Relaxed surfaces of CsTi2Bi2O (P4/mmm)

Miller indices refer to the conventional cell with roughly a = 4.1 Å, c = 9.5 Å. A slab's termination, or an adsorbate's site, needn't be the most stable one. Unless it was free, the lattice is the bulk crystal's, which may come from another functional.

A (001) slab (8 Bi, 4 Cs, 4 O and 8 Ti atoms), relaxed in r2SCAN+rVV10:
24
Lattice="5.7394 0 0 0 5.7394 0 0 0 35.242" pbc="T T F"
Cs 0 0 8.493
Bi 2.87 0 10.783
Bi 0 2.87 10.783
O 0 0 12.919
Ti 1.436 1.436 12.915
Ti 4.304 1.436 12.915
O 2.87 2.87 12.908
Ti 1.436 4.304 12.915
Ti 4.304 4.304 12.915
Bi 2.87 0 15.037
Bi 0 2.87 15.037
Cs 0 0 17.626
Cs 2.87 2.87 17.615
Bi 2.87 0 20.204
Bi 0 2.87 20.204
O 0 0 22.332
Ti 1.434 1.434 22.326
Ti 4.305 1.434 22.326
O 2.87 2.87 22.321
Ti 1.434 4.305 22.326
Ti 4.305 4.305 22.326
Bi 2.87 0 24.458
Bi 0 2.87 24.458
Cs 2.87 2.87 26.748

A (101) slab (12 Bi, 6 Cs, 6 O and 12 Ti atoms), relaxed in r2SCAN+rVV10:
36
Lattice="4.0583 0 0 0 20.5343 0 0 0 27.5635" pbc="T T F"
O 0 16.337 8.199
Ti 2.029 16.247 8.352
Bi 2.029 13.572 9.112
Bi 2.029 3.414 9.36
Cs 0 10.331 9.692
Cs 0 0.215 9.848
Ti 0 15.505 10.051
Ti 0 5.196 10.283
Bi 2.029 7.18 10.784
Bi 2.029 17.49 10.871
O 0 14.681 11.893
Ti 2.029 14.684 11.921
O 0 4.511 12.093
Ti 2.029 4.553 12.152
Bi 2.029 11.859 12.657
Bi 2.029 1.682 12.879
Ti 0 13.746 13.681
Cs 0 8.675 13.789
Cs 0 18.923 13.783
Ti 0 3.577 13.883
Bi 2.029 15.633 14.697
Bi 2.029 5.47 14.893
Ti 2.029 12.754 15.404
O 0 12.802 15.465
Ti 2.029 2.65 15.648
O 0 2.649 15.674
Bi 2.029 20.373 16.689
Bi 2.029 10.141 16.796
Ti 0 12.127 17.279
Ti 0 1.822 17.515
Cs 0 17.119 17.723
Cs 0 6.987 17.868
Bi 2.029 13.918 18.187
Bi 2.029 3.751 18.46
Ti 2.029 1.074 19.212
O 0 0.984 19.364

A (201) slab (24 Bi, 12 Cs, 12 O and 24 Ti atoms), relaxed in r2SCAN+rVV10:
72
Lattice="8.1167 0 0 0 19.2937 0 0 0 28.2826" pbc="T T F"
Cs 0 19.236 8.028
Bi 2.031 12.335 8.717
Bi 6.086 12.335 8.717
O 0 4.671 9.18
O 4.058 4.676 9.186
Ti 0 14.257 9.314
Ti 4.058 14.265 9.314
Ti 2.03 4.624 9.365
Ti 6.087 4.624 9.365
Bi 2.034 16.298 9.455
Bi 6.083 16.298 9.455
Cs 0 9.348 9.942
Cs 4.058 9.348 9.942
Bi 2.033 2.148 10.646
Bi 6.084 2.148 10.646
Ti 0 4.24 11.176
Ti 4.058 4.229 11.172
O 0 13.91 11.221
O 4.058 13.914 11.221
Ti 2.029 13.944 11.264
Ti 6.088 13.944 11.264
Bi 2.031 6.346 11.57
Bi 6.085 6.346 11.57
Cs 4.058 18.413 11.924
Cs 0 18.358 12.111
Bi 2.028 11.342 12.645
Bi 6.088 11.342 12.645
O 0 3.807 13.145
O 4.058 3.803 13.144
Ti 2.029 3.805 13.175
Ti 6.088 3.805 13.175
Ti 0 13.416 13.177
Ti 4.058 13.414 13.176
Bi 2.03 15.483 13.723
Bi 6.086 15.483 13.723
Cs 0 8.364 14.141
Cs 4.058 8.367 14.142
Bi 2.028 1.247 14.561
Bi 6.089 1.247 14.561
Ti 0 3.317 15.108
Ti 4.058 3.315 15.107
O 0 12.927 15.14
Ti 2.03 12.926 15.109
O 4.058 12.923 15.138
Ti 6.087 12.926 15.109
Bi 2.03 5.389 15.638
Bi 6.087 5.389 15.638
Cs 4.058 17.666 16.173
Cs 0 17.611 16.36
Bi 2.027 10.384 16.713
Bi 6.09 10.384 16.713
Ti 2.029 2.787 17.02
Ti 6.087 2.787 17.02
O 0 2.817 17.062
O 4.058 2.821 17.063
Ti 0 12.501 17.111
Ti 4.058 12.491 17.108
Bi 2.026 14.582 17.637
Bi 6.091 14.582 17.637
Cs 0 7.383 18.341
Cs 4.058 7.383 18.341
Bi 2.024 0.433 18.828
Bi 6.092 0.433 18.828
Ti 2.028 12.106 18.919
Ti 6.088 12.106 18.919
Ti 0 2.465 18.969
Ti 4.058 2.473 18.969
O 0 12.054 19.097
O 4.058 12.059 19.104
Bi 2.028 4.396 19.567
Bi 6.089 4.396 19.567
Cs 4.058 16.788 20.256

A (101) slab (12 Bi, 6 Cs, 6 O and 12 Ti atoms), relaxed in r2SCAN+rVV10 with the first 12 atoms held:
36
Lattice="4.0583 0 0 0 20.5343 0 0 0 26.5402" pbc="T T F"
Bi 2.029 1.576 11.918
Bi 2.029 11.843 11.918
Ti 0 3.529 12.758
Cs 0 8.663 12.758
Ti 0 13.797 12.758
Cs 0 18.93 12.758
Bi 2.029 5.483 13.599
Bi 2.029 15.75 13.599
O 0 2.727 14.622
Ti 2.029 2.727 14.622
O 0 12.994 14.622
Ti 2.029 12.994 14.622
Bi 2.029 3.422 8.122
Bi 2.029 13.689 8.122
Cs 0 0.174 8.817
Cs 0 10.441 8.817
Ti 0 5.151 9.146
Ti 0 15.419 9.146
Bi 2.029 7.116 9.774
Bi 2.029 17.383 9.774
Ti 2.029 4.331 10.937
O 0 4.358 10.913
O 0 14.625 10.913
Ti 2.029 14.598 10.937
Bi 2.029 10.179 15.664
Bi 2.029 20.446 15.664
Ti 0 1.902 16.471
Ti 0 12.169 16.471
Cs 0 6.928 16.609
Cs 0 17.195 16.609
Bi 2.029 3.828 17.414
Bi 2.029 14.096 17.414
Ti 2.029 1.158 18.172
Ti 2.029 11.425 18.172
O 0 1.071 18.327
O 0 11.338 18.327

A (203) slab (12 Bi, 6 Cs, 6 O and 12 Ti atoms, net moment 0.2 μB), relaxed in r2SCAN+rVV10 with the first 15 atoms held:
36
Lattice="4.0583 0 0 0 22.4501 0 0 0 28.314" pbc="T T F"
Bi 2.029 21.324 12.151
Cs 0 18.048 12.452
Bi 2.029 14.773 12.753
Ti 0 0.661 13.305
O 0 11.886 13.305
Ti 2.029 11.886 13.305
Bi 2.029 8.998 13.856
Cs 0 5.723 14.157
Bi 2.029 2.447 14.458
Ti 0 10.785 15.009
O 0 22.01 15.009
Ti 2.029 22.01 15.009
Bi 2.029 19.123 15.561
Cs 0 15.847 15.862
Bi 2.029 12.572 16.163
O 0 4.208 8.3
Ti 2.029 4.1 8.428
Bi 2.029 1.354 8.612
Cs 0 20.839 9.037
Ti 0 3 9.964
Bi 2.029 11.528 10.343
Cs 0 8.257 10.613
Bi 2.029 4.793 11.117
O 0 1.806 11.608
Ti 2.029 1.786 11.631
Ti 0 12.991 11.71
Ti 0 20.898 16.602
O 0 9.656 16.661
Ti 2.029 9.654 16.663
Bi 2.029 6.724 17.398
Cs 0 3.222 17.736
Bi 2.029 22.386 17.942
Ti 0 8.651 18.397
Bi 2.029 10.543 19.457
Ti 2.029 7.774 20.017
O 0 7.691 20.167

A (211) slab (24 Bi, 12 Cs, 12 O and 24 Ti atoms, net moment 0.2 μB), relaxed in r2SCAN+rVV10 with the first 26 atoms held:
72
Lattice="9.0747 0 0 1.8149 19.2081 0 0 0 27.9646" pbc="T T F"
Bi 0.907 7.919 12.244
Bi 6.352 17.523 12.244
Cs 7.26 1.029 12.646
Ti 5.445 5.831 12.646
Cs 3.63 10.633 12.646
Ti 1.815 15.435 12.646
Bi 0.907 3.743 13.047
Bi 6.352 13.347 13.047
O 3.63 6.002 13.537
Ti 8.167 6.002 13.537
Ti 4.537 15.607 13.537
O 9.075 15.607 13.537
Bi 6.352 8.262 14.026
Bi 2.722 17.866 14.026
Cs 3.63 1.372 14.428
Ti 1.815 6.174 14.428
Cs 9.075 10.976 14.428
Ti 7.26 15.778 14.428
Bi 6.352 4.086 14.83
Bi 2.722 13.69 14.83
Ti 4.537 6.345 15.319
O 9.075 6.345 15.319
O 5.445 15.95 15.319
Ti 9.982 15.95 15.319
Bi 2.722 8.605 15.808
Bi 8.167 18.209 15.808
O 5.243 5.118 8.58
O 1.555 14.682 8.553
Cs 5.695 0.476 8.673
Bi 8.309 3.164 9.25
Ti 3.529 5.261 9.338
Bi 4.585 12.736 9.291
Ti 8.954 14.818 9.366
Ti 6.349 4.868 9.99
O 1.748 5.358 9.999
Ti 2.69 14.529 9.961
O 7.164 14.971 10.005
Cs 7.352 10.102 10.237
Bi 4.339 7.618 10.548
Bi 9.845 17.188 10.514
Cs 1.718 0.576 10.673
Ti 5.454 14.852 10.84
Ti 9.124 5.288 10.868
Bi 4.396 3.314 11.278
Bi 9.841 12.954 11.305
O 7.256 5.615 11.657
O 3.628 15.223 11.658
Ti 2.716 5.692 11.811
Ti 8.12 15.312 11.838
Ti 7.24 6.518 16.131
Ti 3.616 16.114 16.15
Cs 5.459 11.337 16.321
Cs 9.09 1.77 16.675
Bi 8.16 14.118 16.809
Bi 2.734 4.593 16.865
Ti 0.71 6.719 17.104
O 5.475 6.804 17.097
O 1.838 16.349 17.101
Ti 6.165 16.312 17.106
Bi 8.316 9.069 17.635
Bi 4.62 18.584 17.656
Ti 3.715 7.063 17.845
Ti 9.136 16.558 17.826
Cs 1.979 11.617 18.417
Bi 8.138 5.029 18.603
Bi 4.543 14.514 18.57
Ti 6.54 7.29 18.661
Ti 2.886 16.738 18.698
Cs 5.468 1.877 18.901
Bi 4.484 8.557 19.984
Cs 6.815 11.835 20.243
Bi 9.821 17.548 20.222

A (100) slab (12 Bi, 6 Cs, 6 O and 12 Ti atoms), relaxed in r2SCAN+rVV10:
36
Lattice="4.0583 0 0 0 18.862 0 0 0 28.555" pbc="T T F"
Bi 2.029 2.696 8.076
Bi 2.029 6.735 8.076
Ti 0 4.716 8.299
Cs 0 0.087 9.978
Cs 0 9.344 9.978
O 0 4.716 10.241
O 0 14.147 10.217
Ti 2.029 4.716 10.265
Ti 2.029 14.147 10.403
Bi 2.029 11.997 12.189
Bi 2.029 16.296 12.189
Bi 2.029 2.576 12.256
Ti 0 4.716 12.254
Bi 2.029 6.855 12.256
Ti 0 14.147 12.258
Ti 2.029 4.716 14.246
Cs 0 0 14.278
O 0 4.716 14.28
Cs 0 9.431 14.278
O 0 14.147 14.274
Ti 2.029 14.147 14.309
Ti 0 4.716 16.297
Bi 2.029 12.007 16.298
Ti 0 14.147 16.301
Bi 2.029 16.286 16.298
Bi 2.029 2.566 16.366
Bi 2.029 6.865 16.366
Ti 2.029 4.716 18.152
O 0 4.716 18.338
O 0 14.147 18.314
Ti 2.029 14.147 18.29
Cs 0 9.518 18.577
Cs 0 18.775 18.577
Ti 0 14.147 20.256
Bi 2.029 12.127 20.478
Bi 2.029 16.166 20.478

A (111) slab (16 Bi, 8 Cs, 8 O and 16 Ti atoms), relaxed in r2SCAN+rVV10 with the first 18 atoms held:
48
Lattice="5.7394 0 0 0 19.7159 0 0 0 27.3616" pbc="T T F"
Ti 1.435 4.094 12.308
Ti 4.305 4.094 12.308
Cs 0 9.023 12.308
Ti 1.435 13.952 12.308
Ti 4.305 13.952 12.308
Cs 2.87 18.881 12.308
Bi 0 1.641 13.062
Bi 2.87 11.499 13.062
O 2.87 3.676 13.681
O 0 13.534 13.681
Bi 0 5.71 14.3
Bi 2.87 15.568 14.3
Ti 1.435 3.258 15.054
Ti 4.305 3.258 15.054
Cs 2.87 8.187 15.054
Ti 1.435 13.116 15.054
Ti 4.305 13.116 15.054
Cs 0 18.045 15.054
Bi 0 6.756 8.013
O 0 14.942 8.565
Bi 2.87 17.211 8.638
Cs 2.87 9.523 8.675
Cs 0 0.259 8.899
Ti 1.432 5.202 9.746
Ti 4.308 5.202 9.746
Ti 1.442 15.125 9.66
Ti 4.297 15.125 9.66
Bi 2.87 2.742 10.001
Bi 0 12.419 10.396
O 2.87 14.444 10.904
O 0 4.632 10.954
Bi 2.87 6.685 11.634
Bi 0 16.516 11.659
Bi 2.87 0.694 15.701
Bi 0 10.525 15.725
O 2.87 12.577 16.408
O 0 2.765 16.457
Bi 2.87 4.788 16.969
Bi 0 14.465 17.362
Ti 1.438 12.005 17.615
Ti 4.301 12.005 17.615
Ti 1.427 2.084 17.702
Ti 4.312 2.084 17.702
Cs 2.87 16.95 18.461
Cs 0 7.678 18.679
Bi 0 19.712 18.72
O 2.87 2.263 18.798
Bi 2.87 10.445 19.343

A (111) slab (16 Bi, 8 Cs, 8 O and 16 Ti atoms), relaxed in r2SCAN+rVV10 with the first 20 atoms held:
48
Lattice="5.7394 0 0 0 19.7159 0 0 0 26.7426" pbc="T T F"
Bi 0 5.71 11.554
Bi 2.87 15.568 11.554
Ti 1.435 3.258 12.308
Ti 4.305 3.258 12.308
Cs 2.87 8.187 12.308
Ti 1.435 13.116 12.308
Ti 4.305 13.116 12.308
Cs 0 18.045 12.308
Bi 2.87 0.806 13.062
Bi 0 10.664 13.062
O 0 2.841 13.681
O 2.87 12.698 13.681
Bi 2.87 4.875 14.3
Bi 0 14.733 14.3
Ti 1.435 2.423 15.054
Ti 4.305 2.423 15.054
Cs 0 7.352 15.054
Ti 1.435 12.281 15.054
Ti 4.305 12.281 15.054
Cs 2.87 17.21 15.054
O 0 4.137 8.491
O 2.87 13.995 8.491
Bi 2.87 6.413 8.592
Bi 0 16.271 8.592
Cs 0 9.104 8.908
Cs 2.87 18.962 8.908
Ti 1.449 4.299 9.585
Ti 4.29 4.299 9.585
Ti 1.42 14.157 9.584
Ti 4.319 14.157 9.584
Bi 0 1.68 10.411
Bi 2.87 11.538 10.411
O 2.87 3.687 10.886
O 0 13.545 10.886
Bi 2.87 9.7 15.744
Bi 0 19.558 15.744
O 2.87 1.903 16.41
O 0 11.761 16.41
Bi 0 3.811 17.36
Bi 2.87 13.669 17.36
Ti 1.438 1.341 17.622
Ti 4.301 1.341 17.622
Ti 1.432 11.199 17.622
Ti 4.308 11.199 17.622
Cs 2.87 6.711 18.639
Cs 0 16.569 18.639
Bi 0 9.586 19.3
Bi 2.87 19.444 19.3

A (113) slab (20 Bi, 10 Cs, 10 O and 20 Ti atoms), relaxed in r2SCAN+rVV10 with the first 22 atoms held:
60
Lattice="5.7394 0 0 0 25.539 0 0 0 26.2914" pbc="T T F"
Ti 1.435 0.581 11.369
Ti 4.305 0.581 11.369
Cs 0 6.965 11.369
Ti 1.435 13.35 11.369
Ti 4.305 13.35 11.369
Cs 2.87 19.735 11.369
Bi 0 3.119 11.743
Bi 2.87 15.888 11.743
O 2.87 12.383 12.429
O 0 25.152 12.429
Bi 2.87 8.877 13.115
Bi 0 21.647 13.115
Cs 2.87 5.031 13.489
Ti 1.435 11.415 13.489
Ti 4.305 11.415 13.489
Cs 0 17.8 13.489
Ti 1.435 24.185 13.489
Ti 4.305 24.185 13.489
Bi 2.87 1.184 13.863
Bi 0 13.953 13.863
O 0 10.448 14.548
O 2.87 23.218 14.548
O 0 3.03 8.313
O 2.87 15.8 8.313
Bi 0 0.017 8.99
Cs 2.87 9.088 9.005
Bi 2.87 12.786 8.99
Cs 0 21.857 9.005
Bi 2.87 5.063 9.346
Bi 0 17.833 9.346
Ti 1.446 2.715 9.375
Ti 4.293 2.715 9.375
Ti 1.424 15.485 9.375
Ti 4.316 15.485 9.375
O 2.87 1.603 10.271
O 0 14.372 10.271
Bi 0 10.806 10.971
Bi 2.87 23.576 10.971
Bi 0 6.867 14.966
Bi 2.87 19.636 14.966
Ti 1.429 9.461 15.567
Ti 4.31 9.461 15.567
Ti 1.44 22.231 15.567
Ti 4.299 22.231 15.567
Cs 0 3.086 15.825
Cs 2.87 15.856 15.825
Bi 2.87 11.917 16.048
Bi 0 24.687 16.048
O 2.87 8.326 16.514
O 0 21.095 16.514
Ti 1.447 7.243 17.31
Ti 4.292 7.243 17.31
Ti 1.423 20.012 17.31
Ti 4.317 20.012 17.31
Bi 2.87 4.968 17.947
Bi 0 17.738 17.947
Cs 2.87 0.564 18.099
Cs 0 13.333 18.099
Bi 0 9.512 18.232
Bi 2.87 22.282 18.232
